Relaxed structures: V11Co

In V11Co, every Co atom was replaced by Mn, Fe, Ni or Cu. Each began in the structure of V11Co, and the atoms and the lattice relaxed within its symmetry.

V11Mn (Immm), relaxed in PBEsol:
{"group": "Immm", "cell": {"a": 4.15, "b": 5.876, "c": 12.452}, "sites": [["Mn", "2d", 0, 0.5, 0], ["V", "2a", 0, 0, 0], ["V", "4h", 0, 0.243, 0.5], ["V", "4i", 0, 0, 0.3314], ["V", "4j", 0, 0.5, 0.3349], ["V", "8l", 0, 0.2538, 0.163]]}

V11Fe (Immm), relaxed in PBEsol:
{"group": "Immm", "cell": {"a": 4.166, "b": 5.867, "c": 12.369}, "sites": [["Fe", "2d", 0, 0.5, 0], ["V", "2a", 0, 0, 0], ["V", "4h", 0, 0.2446, 0.5], ["V", "4i", 0, 0, 0.3323], ["V", "4j", 0, 0.5, 0.3353], ["V", "8l", 0, 0.2528, 0.1638]]}

V11Ni (Immm), relaxed in PBEsol:
{"group": "Immm", "cell": {"a": 4.228, "b": 5.869, "c": 12.254}, "sites": [["Ni", "2d", 0, 0.5, 0], ["V", "2a", 0, 0, 0], ["V", "4h", 0, 0.2523, 0.5], ["V", "4i", 0, 0, 0.3347], ["V", "4j", 0, 0.5, 0.3347], ["V", "8l", 0, 0.2469, 0.168]]}

V11Cu (Immm), relaxed in PBEsol:
{"group": "Immm", "cell": {"a": 4.262, "b": 5.891, "c": 12.253}, "sites": [["Cu", "2d", 0, 0.5, 0], ["V", "2a", 0, 0, 0], ["V", "4h", 0, 0.258, 0.5], ["V", "4i", 0, 0, 0.3353], ["V", "4j", 0, 0.5, 0.3339], ["V", "8l", 0, 0.2433, 0.1706]]}
